Relaxed crystal structures

Tb2NiIr (P21/m), relaxed in r2SCAN:
{"group": "P2_1/m", "cell": {"a": 5.632, "b": 4.053, "c": 7.733, "beta": 110.11}, "sites": [["Tb", "2e", 0.2136, 0.25, 0.431], ["Tb", "2e", 0.2159, 0.25, 0.9264], ["Ni", "2e", 0.6496, 0.25, 0.7899], ["Ir", "2e", 0.6461, 0.25, 0.2848]]}

Ni3IrGe2 (Pmc21), relaxed in r2SCAN:
{"group": "Pmc2_1", "cell": {"a": 3.781, "b": 7.209, "c": 5.453}, "sites": [["Ni", "2a", 0, 0.0488, 0], ["Ni", "2a", 0, 0.3087, 0.3917], ["Ni", "2b", 0.5, 0.184, 0.7004], ["Ir", "2b", 0.5, 0.4439, 0.086], ["Ge", "2a", 0, 0.3585, 0.8151], ["Ge", "2b", 0.5, 0.1286, 0.2774]]}

La4NiIr3 (Pmm2), relaxed in r2SCAN:
{"group": "Pmm2", "cell": {"a": 4.031, "b": 4.217, "c": 11.208}, "sites": [["La", "1a", 0, 0, 0], ["La", "1b", 0, 0.5, 0.2738], ["La", "1c", 0.5, 0, 0.4931], ["La", "1d", 0.5, 0.5, 0.7746], ["Ni", "1a", 0, 0, 0.7029], ["Ir", "1b", 0, 0.5, 0.566], ["Ir", "1c", 0.5, 0, 0.2247], ["Ir", "1d", 0.5, 0.5, 0.0411]]}

HfNiIr2 (P4/mmm), relaxed in r2SCAN:
{"group": "P4/mmm", "cell": {"a": 3.919, "c": 3.786}, "sites": [["Hf", "1a", 0, 0, 0], ["Ni", "1c", 0.5, 0.5, 0], ["Ir", "2e", 0, 0.5, 0.5]]}

Zr4NiIr (I422), relaxed in r2SCAN:
{"group": "I422", "cell": {"a": 6.506, "c": 5.45}, "sites": [["Zr", "8j", 0.3342, 0.8342, 0.25], ["Ni", "2a", 0, 0, 0], ["Ir", "2b", 0, 0, 0.5]]}
